Relaxed structures: Pm-3m ScPt3(111) on I4/mcm Hf2Ge(112)

2 cells of ScPt3(111) on 1 of Hf2Ge(112), with [10-1] along [11-1]; the film is strained by −4.5% and −4.9% in the plane and +3.9% along its normal. The learned potential PET-MAD placed the film on the substrate, for up to three pairs of terminations. DFT then relaxed up to 6 Å on each side of the interface, with the rest of the substrate held and the rest of the film rigid, and the same atoms of each slab alone.

The interface (12 Ge, 24 Hf, 36 Pt and 12 Sc atoms), relaxed in r2SCAN+rVV10:
84
Lattice="5.3415 0 0 0 9.2995 0 0 0 40.32" pbc="T T F"
Hf 3.029 6.974 6.887
Ge 1.741 0.001 7.216
Ge 1.739 4.645 7.223
Hf 4.384 0.745 7.457
Hf 4.385 3.894 7.458
Hf 0.289 6.976 8.199
Hf 1.881 2.324 8.76
Ge 0.514 0.02 9.671
Ge 0.513 4.629 9.671
Hf 3.159 5.528 9.658
Hf 3.16 8.42 9.656
Hf 4.403 2.325 10.305
Hf 0.593 6.976 11.278
Ge 4.529 0 11.943
Hf 1.858 0.882 11.943
Hf 1.858 3.767 11.943
Ge 4.529 4.65 11.943
Hf 3.114 6.975 12.653
Hf 4.65 2.325 13.522
Ge 3.235 0 14.232
Ge 3.235 4.65 14.232
Hf 0.564 5.532 14.232
Hf 0.564 8.417 14.232
Hf 1.827 2.325 14.947
Hf 3.355 6.965 15.848
Ge 1.946 0 16.513
Hf 4.615 0.856 16.499
Hf 4.593 3.786 16.532
Ge 1.927 4.64 16.535
Hf 0.55 6.967 17.222
Hf 2.034 2.326 18.125
Hf 3.236 5.537 18.825
Hf 3.388 8.483 18.787
Ge 0.681 0.004 18.863
Ge 0.539 4.643 18.978
Hf 4.588 2.246 19.315
Pt 0.691 7.059 19.968
Pt 4.573 0.156 21.236
Pt 1.946 4.866 21.229
Pt 3.311 7.168 21.19
Pt 3.185 2.562 21.431
Sc 1.845 0.15 21.502
Pt 0.595 2.586 21.498
Sc 4.656 4.965 21.623
Sc 1.844 6.444 23.587
Pt 3.209 8.733 23.726
Pt 1.879 1.76 23.836
Sc 4.543 1.765 23.755
Pt 3.191 4.12 23.793
Pt 4.527 6.458 23.811
Pt 0.524 8.734 23.784
Pt 0.544 4.113 23.853
Pt 0.525 0.997 26.167
Pt 3.194 0.998 26.166
Sc 1.859 3.323 26.167
Pt 4.53 3.322 26.168
Pt 0.523 5.648 26.166
Pt 3.196 5.647 26.167
Pt 1.859 7.972 26.168
Sc 4.53 7.973 26.167
Sc 1.859 0.223 28.549
Pt 0.523 2.548 28.549
Pt 3.196 2.547 28.549
Sc 4.53 4.873 28.549
Pt 0.525 7.197 28.549
Pt 3.194 7.198 28.549
Pt 4.53 0.223 28.55
Pt 1.859 4.872 28.55
Pt 1.861 1.776 30.902
Sc 4.531 1.769 30.944
Pt 0.529 4.093 30.902
Pt 3.193 4.094 30.901
Sc 1.861 6.419 30.944
Pt 4.532 6.426 30.902
Pt 0.522 8.744 30.901
Pt 3.2 8.743 30.902
Pt 0.518 0.999 33.252
Pt 3.212 0.999 33.253
Pt 4.534 3.302 33.255
Pt 0.542 5.649 33.253
Pt 3.188 5.649 33.252
Pt 1.863 7.952 33.255
Sc 1.863 3.319 33.453
Sc 4.534 7.969 33.453

The strained slab of Pm-3m ScPt3(111) alone (36 Pt and 12 Sc atoms), relaxed in r2SCAN+rVV10:
48
Lattice="5.3415 0 0 0 9.2995 0 0 0 25.6" pbc="T T F"
Sc 1.853 0.222 6.766
Sc 4.524 4.872 6.766
Pt 4.523 0.24 6.889
Pt 0.505 2.542 6.887
Pt 3.201 2.542 6.888
Pt 1.853 4.889 6.889
Pt 0.53 7.191 6.888
Pt 3.175 7.191 6.887
Sc 4.524 1.759 9.179
Sc 1.853 6.408 9.179
Pt 1.853 1.749 9.251
Pt 0.516 4.082 9.254
Pt 3.189 4.082 9.254
Pt 4.523 6.399 9.251
Pt 0.518 8.732 9.254
Pt 3.187 8.732 9.254
Pt 0.518 0.964 11.608
Pt 3.188 0.965 11.607
Sc 1.853 3.29 11.608
Pt 4.524 3.289 11.609
Pt 0.517 5.615 11.607
Pt 3.189 5.614 11.608
Pt 1.853 7.939 11.609
Sc 4.524 7.94 11.608
Sc 1.853 0.19 13.99
Pt 4.524 0.19 13.991
Pt 0.517 2.515 13.99
Pt 3.189 2.514 13.99
Pt 1.853 4.839 13.991
Sc 4.524 4.84 13.99
Pt 0.518 7.164 13.99
Pt 3.188 7.165 13.99
Pt 1.855 1.743 16.343
Pt 0.523 4.06 16.343
Pt 3.187 4.061 16.342
Pt 4.525 6.393 16.343
Pt 0.516 8.711 16.342
Pt 3.194 8.71 16.343
Sc 4.525 1.736 16.384
Sc 1.854 6.386 16.384
Pt 0.511 0.966 18.693
Pt 3.206 0.966 18.694
Pt 4.528 3.269 18.696
Pt 0.535 5.616 18.694
Pt 3.182 5.616 18.693
Pt 1.857 7.919 18.696
Sc 1.856 3.286 18.894
Sc 4.527 7.936 18.894

The interface (12 Ge, 24 Hf, 36 Pt and 12 Sc atoms), relaxed in r2SCAN+rVV10:
84
Lattice="5.3415 0 0 0 9.2995 0 0 0 40.32" pbc="T T F"
Ge 1.683 4.661 6.745
Ge 1.678 9.289 6.739
Hf 4.333 0.827 6.937
Hf 4.338 3.811 6.94
Hf 0.459 6.978 7.58
Hf 1.876 2.325 8.248
Ge 0.504 0.018 9.089
Ge 0.504 4.631 9.089
Hf 3.154 5.522 9.114
Hf 3.156 8.423 9.11
Hf 4.398 2.326 9.77
Hf 0.606 6.976 10.659
Ge 4.523 0.005 11.388
Hf 1.847 0.883 11.4
Hf 1.85 3.762 11.396
Ge 4.525 4.645 11.39
Hf 3.114 6.975 12.09
Hf 4.65 2.325 12.959
Ge 3.235 0 13.668
Ge 3.235 4.65 13.668
Hf 0.564 5.532 13.668
Hf 0.564 8.417 13.668
Hf 1.824 2.322 14.402
Hf 3.35 6.971 15.234
Ge 1.949 0.002 15.961
Hf 4.62 0.874 15.998
Hf 4.588 3.739 15.95
Ge 1.921 4.64 15.963
Hf 0.55 6.975 16.624
Hf 2.073 2.334 17.506
Ge 0.532 4.562 18.331
Hf 3.283 5.458 18.267
Hf 3.356 8.489 18.289
Ge 0.723 0.077 18.372
Hf 4.582 2.272 19.099
Hf 0.613 6.959 19.523
Pt 2.047 4.541 20.523
Pt 3.327 6.952 20.574
Pt 4.697 9.261 20.731
Pt 0.696 2.295 21.39
Pt 3.311 2.315 21.46
Sc 2.034 9.246 21.541
Sc 4.658 4.621 21.603
Pt 0.961 6.748 21.947
Pt 3.519 8.285 23.633
Sc 4.83 1.316 23.742
Pt 2.181 1.332 23.908
Pt 0.84 3.648 23.874
Pt 3.502 3.648 23.93
Sc 2.241 5.941 24.038
Pt 4.847 5.985 23.998
Pt 0.832 8.339 24.004
Pt 0.843 0.548 26.311
Pt 3.512 0.549 26.311
Sc 2.178 2.873 26.311
Pt 4.848 2.873 26.312
Pt 0.841 5.199 26.311
Pt 3.514 5.197 26.311
Pt 2.178 7.523 26.312
Sc 4.848 7.523 26.311
Pt 0.841 2.099 28.693
Pt 3.514 2.098 28.694
Pt 2.178 4.423 28.695
Sc 4.848 4.423 28.694
Pt 0.843 6.747 28.694
Pt 3.512 6.748 28.693
Sc 2.178 9.073 28.694
Pt 4.848 9.072 28.695
Pt 2.179 1.326 31.046
Pt 0.848 3.644 31.046
Pt 3.511 3.644 31.045
Pt 4.85 5.976 31.046
Pt 0.841 8.294 31.045
Pt 3.518 8.294 31.046
Sc 4.849 1.32 31.088
Sc 2.179 5.97 31.088
Pt 0.836 0.55 33.397
Pt 3.531 0.55 33.398
Pt 4.852 2.853 33.399
Pt 0.86 5.199 33.398
Pt 3.506 5.2 33.397
Pt 2.182 7.503 33.399
Sc 2.181 2.869 33.598
Sc 4.852 7.519 33.598

The interface (12 Ge, 24 Hf, 36 Pt and 12 Sc atoms), relaxed in r2SCAN+rVV10:
84
Lattice="5.3415 0 0 0 9.2995 0 0 0 40.32" pbc="T T F"
Hf 1.75 2.329 6.619
Hf 3.15 6.972 7.494
Ge 1.734 4.705 7.782
Ge 1.735 9.243 7.774
Hf 4.386 0.867 8.066
Hf 4.386 3.781 8.062
Hf 0.353 6.977 8.824
Hf 1.9 2.326 9.52
Ge 0.494 0.019 10.298
Ge 0.493 4.631 10.296
Hf 3.148 5.529 10.261
Hf 3.15 8.419 10.259
Hf 4.401 2.326 11
Hf 0.594 6.975 11.902
Ge 4.529 0 12.572
Hf 1.858 0.882 12.572
Hf 1.858 3.767 12.572
Ge 4.529 4.65 12.572
Hf 3.114 6.975 13.282
Hf 4.65 2.325 14.151
Ge 3.217 -0.001 14.86
Ge 3.217 4.641 14.87
Hf 0.549 5.517 14.896
Hf 0.549 8.419 14.895
Hf 1.808 2.32 15.615
Hf 3.327 6.968 16.455
Hf 4.62 0.879 17.089
Hf 4.631 3.771 17.114
Ge 1.941 0.02 17.169
Ge 1.957 4.607 17.177
Hf 0.52 6.954 17.804
Hf 1.73 2.304 18.878
Hf 3.252 5.488 19.439
Hf 3.269 8.506 19.437
Ge 0.506 9.218 19.44
Ge 0.484 4.638 19.522
Sc 0.691 7.032 21.475
Pt 2.014 0.106 21.615
Pt 0.734 2.373 21.551
Pt 4.702 0.068 21.708
Sc 3.43 2.364 21.733
Pt 2.026 4.666 21.651
Pt 4.689 4.69 21.744
Pt 3.351 7 21.682
Pt 2.006 6.227 24.031
Pt 0.694 8.545 24.036
Pt 2.026 1.575 24.056
Pt 4.701 1.579 24.067
Sc 0.688 3.885 24.1
Pt 3.353 3.904 24.055
Pt 4.691 6.244 24.064
Sc 3.354 8.564 24.073
Sc 0.689 0.789 26.435
Pt 3.36 0.789 26.435
Pt 2.025 3.114 26.435
Pt 4.694 3.115 26.434
Pt 0.689 5.439 26.435
Sc 3.36 5.439 26.435
Pt 2.024 7.764 26.434
Pt 4.696 7.763 26.435
Pt 2.025 0.014 28.817
Pt 4.694 0.015 28.816
Pt 0.689 2.339 28.818
Sc 3.36 2.34 28.817
Pt 2.024 4.665 28.816
Pt 4.696 4.663 28.817
Sc 0.689 6.989 28.817
Pt 3.36 6.989 28.818
Pt 2.023 1.56 31.169
Pt 4.701 1.56 31.169
Sc 0.69 3.886 31.211
Pt 3.361 3.892 31.169
Pt 2.03 6.21 31.169
Pt 4.694 6.21 31.169
Pt 0.691 8.542 31.169
Sc 3.361 8.536 31.211
Pt 3.364 0.769 33.522
Pt 2.018 3.116 33.52
Pt 4.713 3.116 33.521
Pt 0.693 5.419 33.522
Pt 2.042 7.765 33.521
Pt 4.689 7.765 33.52
Sc 0.693 0.785 33.721
Sc 3.363 5.435 33.721
